Relaxed structures from a DFT study of iPrOH adsorbed on bare monoclinic ZrO2(-111)

They can include metastable forms and reference structures, such as a clean host or a free molecule. Learned potentials proposed many of the starting structures, and made any amorphous part.

A slab (C3H8O73Zr36), relaxed in r2SCAN+rVV10 with the first 36 atoms held:
120
Lattice="11.9703 0 0 -4.9808 11.1149 0 0 0 30" pbc="T T F"
O 8.003 3.232 5
O 2.352 6.937 5
O -3.298 10.642 5
O 10.682 0.442 5.446
O 5.032 4.147 5.446
O -0.619 7.852 5.446
O 4.436 0.532 5.537
O -1.214 4.237 5.537
O 5.106 7.942 5.537
O 8.232 0.659 5.926
Zr 9.528 2.347 5.899
O 2.582 4.364 5.926
Zr 3.877 6.052 5.899
O -3.069 8.069 5.926
Zr -1.773 9.757 5.899
O 1.8 2.027 6.142
O 8.12 5.732 6.142
O 2.47 9.437 6.142
Zr 3.832 2.599 6.155
Zr -1.819 6.304 6.155
Zr 4.501 10.009 6.155
Zr 6.307 0.128 6.431
Zr 0.589 0.353 6.428
Zr 0.657 3.833 6.431
Zr 6.909 4.058 6.428
Zr 6.976 7.538 6.431
Zr 1.258 7.763 6.428
O 5.876 2.143 6.948
O 0.226 5.848 6.948
O 6.546 9.553 6.948
O -0.562 2.257 7.149
O 5.758 5.962 7.149
O 0.108 9.667 7.149
O 8.593 3.098 7.498
O 2.943 6.803 7.498
O -2.708 10.508 7.498
O 3.769 2.935 8.144
O -1.881 6.653 8.14
O 4.435 10.346 8.134
O 6.686 0.216 8.507
O 1.041 3.91 8.514
O 7.358 7.612 8.513
O 0.243 0.304 8.73
O 6.565 4.005 8.734
O 0.912 7.708 8.736
Zr -0.113 5.772 9.047
Zr 5.536 2.062 9.052
Zr 6.221 9.476 9.057
O 4.251 0.47 9.242
O -1.392 4.176 9.231
Zr -0.278 2.282 9.291
Zr 6.04 5.983 9.292
O 4.935 7.877 9.271
Zr 0.398 9.697 9.286
Zr 8.617 3.604 9.509
Zr 2.964 7.303 9.512
Zr -2.693 10.997 9.532
O 9.725 1.738 9.571
O 4.07 5.416 9.559
O -1.552 9.128 9.596
Zr 8.447 0.132 9.75
Zr 2.797 3.82 9.764
Zr -2.857 7.55 9.767
O 1.777 1.874 10.09
O 8.102 5.598 10.088
O 2.458 9.295 10.068
O 7.295 1.98 10.302
O 1.644 5.674 10.301
O -3.993 9.387 10.287
O 5.244 10.443 10.621
O 4.585 2.971 10.676
O -1.082 6.658 10.661
O -0.281 2.717 11.334
O 6.004 6.301 11.339
O 0.435 10.193 11.307
O 8.882 3.648 11.659
O 3.248 7.328 11.654
O -2.44 11.024 11.7
O 8.122 0.039 11.859
O 2.454 3.73 11.865
O -3.2 7.441 11.866
Zr 1.421 1.8 12.398
Zr 7.685 2.062 12.388
Zr 7.767 5.51 12.36
Zr 2.027 5.745 12.382
Zr 2.099 9.24 12.386
O 6.314 8.87 12.5
Zr -3.626 9.438 12.477
Zr -1.13 6.991 12.638
Zr 5.176 10.667 12.614
Zr 4.512 3.286 12.662
O 0.91 7.553 12.689
O 0.21 0.107 12.796
O 5.753 1.524 12.844
O 6.564 3.867 12.802
Zr -1.194 3.52 12.925
O 0.103 5.211 12.864
Zr 5.093 7.245 12.856
Zr -0.514 10.941 12.89
O -1.622 9.033 13.183
O 9.539 1.675 13.283
O 3.891 5.348 13.29
O 3.311 1.738 13.367
O -2.349 5.447 13.38
O 3.979 9.142 13.384
O 0.338 2.656 13.824
O 6.712 6.505 13.827
O 1.022 10.083 13.809
H 7.443 7.74 14.368
O 7.929 8.635 14.541
H -2.256 8.112 15.442
H -2.504 10.586 15.402
C -3.214 8.567 15.723
C -2.974 9.987 16.187
H 7.868 6.711 16.369
H -3.919 10.466 16.452
C 8.062 7.711 16.761
H 7.11 8.161 17.051
H -2.314 10 17.055
H -3.283 7.621 17.65

A slab (C3H8O73Zr36), relaxed in r2SCAN+rVV10 with the first 36 atoms held:
120
Lattice="11.9703 0 0 -4.9808 11.1149 0 0 0 30" pbc="T T F"
O 8.003 3.232 5
O 2.352 6.937 5
O -3.298 10.642 5
O 10.682 0.442 5.446
O 5.032 4.147 5.446
O -0.619 7.852 5.446
O 4.436 0.532 5.537
O -1.214 4.237 5.537
O 5.106 7.942 5.537
O 8.232 0.659 5.926
Zr 9.528 2.347 5.899
O 2.582 4.364 5.926
Zr 3.877 6.052 5.899
O -3.069 8.069 5.926
Zr -1.773 9.757 5.899
O 1.8 2.027 6.142
O 8.12 5.732 6.142
O 2.47 9.437 6.142
Zr 3.832 2.599 6.155
Zr -1.819 6.304 6.155
Zr 4.501 10.009 6.155
Zr 6.307 0.128 6.431
Zr 0.589 0.353 6.428
Zr 0.657 3.833 6.431
Zr 6.909 4.058 6.428
Zr 6.976 7.538 6.431
Zr 1.258 7.763 6.428
O 5.876 2.143 6.948
O 0.226 5.848 6.948
O 6.546 9.553 6.948
O -0.562 2.257 7.149
O 5.758 5.962 7.149
O 0.108 9.667 7.149
O 8.593 3.098 7.498
O 2.943 6.803 7.498
O -2.708 10.508 7.498
O 3.769 2.948 8.14
O -1.885 6.642 8.134
O 4.439 10.345 8.144
O 6.692 0.205 8.514
O 1.038 3.907 8.512
O 7.356 7.626 8.508
O 0.245 0.3 8.734
O 6.562 4.003 8.736
O 0.913 7.713 8.73
Zr 5.538 2.067 9.047
Zr -0.099 5.771 9.057
Zr 6.205 9.471 9.052
O 4.258 0.471 9.231
O 4.921 7.88 9.242
Zr -0.28 2.278 9.291
O -1.385 4.172 9.27
Zr 6.048 5.992 9.286
Zr 0.391 9.692 9.291
Zr 8.615 3.598 9.512
Zr 2.957 7.292 9.532
Zr -2.684 11.014 9.509
O 9.72 1.711 9.56
O 4.099 5.423 9.597
O -1.576 9.147 9.571
Zr -2.854 7.542 9.75
Zr 8.447 0.115 9.764
Zr 2.794 3.845 9.767
O 1.782 1.892 10.087
O 8.108 5.59 10.068
O 2.447 9.284 10.09
O 7.294 1.969 10.301
O 1.657 5.682 10.288
O -4.006 9.39 10.302
O -1.076 6.737 10.621
O 4.568 2.953 10.661
O 5.254 10.38 10.676
O -0.315 2.598 11.339
O 6.086 6.489 11.307
O 0.389 10.127 11.334
O 8.899 3.623 11.654
O 3.211 7.319 11.7
O -2.418 11.058 11.659
O 8.105 0.025 11.865
O 2.451 3.736 11.866
O -3.178 7.449 11.86
Zr 1.447 1.805 12.359
Zr 7.678 2.04 12.382
Zr 7.75 5.535 12.386
Zr 2.091 9.21 12.397
Zr -3.615 9.472 12.388
O -0.005 5.166 12.505
Zr 2.025 5.733 12.477
Zr 4.521 3.286 12.638
Zr -1.144 6.962 12.614
O 6.56 3.848 12.688
Zr 5.181 10.696 12.662
O 0.244 0.162 12.8
O 0.88 7.517 12.795
O 6.423 8.934 12.844
O 5.753 1.507 12.864
Zr -1.227 3.54 12.857
Zr 5.137 7.236 12.889
Zr -0.524 10.93 12.924
O 4.03 5.328 13.181
O 9.542 1.643 13.29
O -1.761 9.085 13.283
O 3.302 1.741 13.38
O -2.341 5.437 13.384
O 3.981 9.148 13.367
O 0.392 2.799 13.826
O 6.672 6.378 13.809
O 1.008 10.066 13.824
H 1.125 4.034 14.367
O 1.615 4.925 14.543
H 3.403 4.38 15.427
H 3.173 6.855 15.406
C 2.451 4.841 15.719
C 2.707 6.254 16.192
H 1.556 2.986 16.359
H 1.77 6.739 16.473
C 1.758 3.982 16.755
H 0.81 4.436 17.054
H 3.379 6.254 17.052
H 2.388 3.883 17.64

A slab (C3H8O73Zr36), relaxed in r2SCAN+rVV10 with the first 36 atoms held:
120
Lattice="11.9703 0 0 -4.9808 11.1149 0 0 0 30" pbc="T T F"
O 8.003 3.232 5
O 2.352 6.937 5
O -3.298 10.642 5
O 10.682 0.442 5.446
O 5.032 4.147 5.446
O -0.619 7.852 5.446
O 4.436 0.532 5.537
O -1.214 4.237 5.537
O 5.106 7.942 5.537
O 8.232 0.659 5.926
Zr 9.528 2.347 5.899
O 2.582 4.364 5.926
Zr 3.877 6.052 5.899
O -3.069 8.069 5.926
Zr -1.773 9.757 5.899
O 1.8 2.027 6.142
O 8.12 5.732 6.142
O 2.47 9.437 6.142
Zr 3.832 2.599 6.155
Zr -1.819 6.304 6.155
Zr 4.501 10.009 6.155
Zr 6.307 0.128 6.431
Zr 0.589 0.353 6.428
Zr 0.657 3.833 6.431
Zr 6.909 4.058 6.428
Zr 6.976 7.538 6.431
Zr 1.258 7.763 6.428
O 5.876 2.143 6.948
O 0.226 5.848 6.948
O 6.546 9.553 6.948
O -0.562 2.257 7.149
O 5.758 5.962 7.149
O 0.108 9.667 7.149
O 8.593 3.098 7.498
O 2.943 6.803 7.498
O -2.708 10.508 7.498
O 3.769 2.948 8.141
O -1.885 6.64 8.134
O 4.438 10.345 8.144
O 6.691 0.206 8.514
O 1.039 3.907 8.513
O 7.355 7.626 8.507
O 0.245 0.301 8.734
O 6.562 4.003 8.736
O 0.913 7.713 8.73
Zr 5.537 2.068 9.048
Zr -0.098 5.771 9.057
Zr 6.205 9.471 9.052
O 4.258 0.471 9.233
O 4.92 7.88 9.242
Zr -0.28 2.278 9.292
O -1.384 4.172 9.273
Zr 6.049 5.991 9.285
Zr 0.391 9.692 9.291
Zr 8.614 3.597 9.513
Zr 2.957 7.292 9.531
Zr -2.685 11.014 9.509
O 9.719 1.711 9.558
O 4.099 5.423 9.598
O -1.577 9.147 9.568
Zr -2.854 7.542 9.749
Zr 8.446 0.116 9.764
Zr 2.795 3.844 9.77
O 1.782 1.893 10.089
O 8.109 5.589 10.066
O 2.446 9.284 10.088
O 7.293 1.97 10.302
O 1.659 5.682 10.289
O -4.007 9.388 10.302
O -1.074 6.742 10.618
O 4.569 2.953 10.665
O 5.254 10.382 10.676
O -0.319 2.589 11.341
O 6.092 6.494 11.303
O 0.388 10.123 11.335
O 8.897 3.624 11.656
O 3.204 7.323 11.699
O -2.421 11.053 11.655
O 8.103 0.025 11.865
O 2.449 3.735 11.871
O -3.177 7.448 11.859
Zr 1.446 1.802 12.359
Zr 7.676 2.04 12.383
Zr 7.748 5.536 12.388
Zr 2.091 9.211 12.398
Zr -3.616 9.471 12.388
O -0.008 5.163 12.485
Zr 2.026 5.734 12.477
Zr 4.518 3.284 12.644
Zr -1.143 6.96 12.611
O 6.558 3.848 12.692
Zr 5.181 10.698 12.662
O 0.244 0.161 12.805
O 0.88 7.512 12.807
O 6.423 8.936 12.843
O 5.753 1.506 12.869
Zr -1.226 3.541 12.855
Zr 5.136 7.24 12.882
Zr -0.527 10.927 12.923
O 4.039 5.335 13.16
O 9.54 1.642 13.29
O -1.762 9.085 13.284
O 3.3 1.727 13.371
O -2.339 5.438 13.387
O 3.982 9.15 13.365
O 0.394 2.804 13.83
O 6.668 6.379 13.809
O 1.007 10.063 13.825
H 1.125 4.027 14.38
O 1.617 4.923 14.537
H 4.175 4.299 15.479
H 3.489 6.664 15.459
H 2.975 3.003 15.746
C 2.179 5.009 15.863
H 1.824 7.143 15.859
C 3.296 3.999 16.056
C 2.624 6.438 16.088
H 1.359 4.773 16.551
H 3.585 3.956 17.108
H 2.929 6.581 17.126

A slab (C3H8O73Zr36), relaxed in r2SCAN+rVV10 with the first 36 atoms held:
120
Lattice="11.9703 0 0 -4.9808 11.1149 0 0 0 30" pbc="T T F"
O 8.003 3.232 5
O 2.352 6.937 5
O -3.298 10.642 5
O 10.682 0.442 5.446
O 5.032 4.147 5.446
O -0.619 7.852 5.446
O 4.436 0.532 5.537
O -1.214 4.237 5.537
O 5.106 7.942 5.537
O 8.232 0.659 5.926
Zr 9.528 2.347 5.899
O 2.582 4.364 5.926
Zr 3.877 6.052 5.899
O -3.069 8.069 5.926
Zr -1.773 9.757 5.899
O 1.8 2.027 6.142
O 8.12 5.732 6.142
O 2.47 9.437 6.142
Zr 3.832 2.599 6.155
Zr -1.819 6.304 6.155
Zr 4.501 10.009 6.155
Zr 6.307 0.128 6.431
Zr 0.589 0.353 6.428
Zr 0.657 3.833 6.431
Zr 6.909 4.058 6.428
Zr 6.976 7.538 6.431
Zr 1.258 7.763 6.428
O 5.876 2.143 6.948
O 0.226 5.848 6.948
O 6.546 9.553 6.948
O -0.562 2.257 7.149
O 5.758 5.962 7.149
O 0.108 9.667 7.149
O 8.593 3.098 7.498
O 2.943 6.803 7.498
O -2.708 10.508 7.498
O 3.769 2.948 8.141
O -1.885 6.64 8.134
O 4.438 10.345 8.144
O 6.691 0.206 8.514
O 1.039 3.907 8.513
O 7.355 7.626 8.507
O 0.245 0.301 8.734
O 6.562 4.003 8.736
O 0.913 7.713 8.73
Zr 5.537 2.068 9.048
Zr -0.098 5.771 9.057
Zr 6.205 9.471 9.052
O 4.258 0.471 9.233
O 4.92 7.88 9.242
Zr -0.28 2.278 9.292
O -1.384 4.172 9.273
Zr 6.049 5.991 9.285
Zr 0.391 9.692 9.291
Zr 8.615 3.597 9.513
Zr 2.957 7.292 9.531
Zr -2.684 11.014 9.509
O 9.72 1.711 9.558
O 4.099 5.423 9.598
O -1.577 9.147 9.568
Zr -2.854 7.542 9.749
Zr 8.446 0.116 9.764
Zr 2.795 3.844 9.77
O 1.782 1.893 10.089
O 8.109 5.589 10.067
O 2.446 9.284 10.088
O 7.293 1.97 10.302
O 1.659 5.682 10.289
O -4.007 9.388 10.301
O -1.074 6.742 10.618
O 4.569 2.953 10.665
O 5.254 10.382 10.676
O -0.319 2.589 11.341
O 6.092 6.494 11.303
O 0.388 10.122 11.335
O 8.897 3.624 11.656
O 3.204 7.322 11.699
O -2.421 11.052 11.655
O 8.103 0.025 11.865
O 2.449 3.735 11.871
O -3.177 7.448 11.859
Zr 1.445 1.802 12.359
Zr 7.676 2.04 12.383
Zr 7.749 5.535 12.387
Zr 2.091 9.21 12.398
Zr -3.615 9.47 12.388
O -0.007 5.163 12.486
Zr 2.027 5.733 12.478
Zr 4.518 3.284 12.644
Zr -1.143 6.959 12.611
O 6.559 3.848 12.691
Zr 5.181 10.697 12.662
O 0.244 0.161 12.804
O 0.88 7.512 12.807
O 6.423 8.936 12.843
O 5.753 1.505 12.869
Zr -1.226 3.54 12.855
Zr 5.136 7.239 12.882
Zr -0.527 10.927 12.923
O 4.04 5.333 13.16
O 9.541 1.642 13.29
O -1.762 9.085 13.284
O 3.3 1.726 13.37
O -2.339 5.437 13.386
O 3.982 9.15 13.365
O 0.394 2.804 13.83
O 6.669 6.379 13.809
O 1.008 10.063 13.825
H 1.125 4.029 14.379
O 1.62 4.921 14.538
H 4.17 4.245 15.477
H 3.536 6.622 15.455
H 2.944 2.973 15.745
C 2.189 4.997 15.862
H 1.884 7.14 15.863
C 3.285 3.963 16.054
C 2.668 6.415 16.087
H 1.366 4.78 16.554
H 3.575 3.916 17.106
H 2.98 6.55 17.123
